Relaxed crystal structures

CaCdF4 (P4/mmm), relaxed in r2SCAN:
{"group": "P4/mmm", "cell": {"a": 3.828, "c": 5.415}, "sites": [["Ca", "1a", 0, 0, 0], ["Cd", "1d", 0.5, 0.5, 0.5], ["F", "4i", 0, 0.5, 0.2506]]}

NaLuF4 (P4/mmm), relaxed in r2SCAN:
{"group": "P4/mmm", "cell": {"a": 3.739, "c": 5.42}, "sites": [["Na", "1a", 0, 0, 0], ["Lu", "1d", 0.5, 0.5, 0.5], ["F", "4i", 0, 0.5, 0.269]]}

NaLuF4 (I41/amd), relaxed in r2SCAN:
{"group": "I4_1/amd", "origin": 2, "cell": {"a": 5.351, "c": 10.547}, "sites": [["Na", "4a", 0, 0.75, 0.125], ["Lu", "4b", 0, 0.25, 0.375], ["F", "16f", 0.2686, 0, 0]]}

NaInF4 (I41/amd), relaxed in r2SCAN:
{"group": "I4_1/amd", "origin": 2, "cell": {"a": 5.274, "c": 10.304}, "sites": [["Na", "4a", 0, 0.75, 0.125], ["In", "4b", 0, 0.25, 0.375], ["F", "16f", 0.2702, 0, 0]]}

NaInF4 (P2/c), relaxed in r2SCAN:
{"group": "P2/c", "cell": {"a": 5.231, "b": 5.865, "c": 5.416, "beta": 91.2}, "sites": [["Na", "2f", 0.5, 0.6673, 0.25], ["In", "2e", 0, 0.1783, 0.25], ["F", "4g", 0.2104, 0.0951, 0.9302], ["F", "4g", 0.2531, 0.3913, 0.413]]}

AgInF4 (I41/amd), relaxed in r2SCAN:
{"group": "I4_1/amd", "origin": 2, "cell": {"a": 5.522, "c": 10.309}, "sites": [["Ag", "4a", 0, 0.75, 0.125], ["In", "4b", 0, 0.25, 0.375], ["F", "16f", 0.2866, 0, 0]]}

CdZnF4 (I41/amd), relaxed in r2SCAN:
{"group": "I4_1/amd", "origin": 2, "cell": {"a": 5.213, "c": 10.321}, "sites": [["Cd", "4a", 0, 0.75, 0.125], ["Zn", "4b", 0, 0.25, 0.375], ["F", "16f", 0.267, 0, 0]]}
